Relaxed crystal structures

CrWF6 (R3), relaxed in r2SCAN+U:
{"group": "R3", "cell": {"a": 4.89, "c": 15.649}, "sites": [["Cr", "3a", 0, 0, 0], ["W", "3a", 0, 0, 0.8209], ["F", "9b", 0.6888, 0.6745, 0.0708], ["F", "9b", 0.2944, 0.2933, 0.9174]]}

KCrWF7 (Cm), relaxed in r2SCAN+U:
{"group": "Cm", "cell": {"a": 11.6, "b": 5.958, "c": 4.732, "beta": 122.78}, "sites": [["K", "2a", 0.3665, 0, 0.5], ["Cr", "2a", 0.0016, 0, 0.0057], ["W", "2a", 0.728, 0, -0.0182], ["F", "4b", 0.876, 0.2175, 0.0121], ["F", "4b", 0.0995, 0.2423, -0.0417], ["F", "2a", 0.8691, 0, 0.5152], ["F", "2a", 0.1263, 0, 0.4545], ["F", "2a", 0.5994, 0, 0.4909]]}
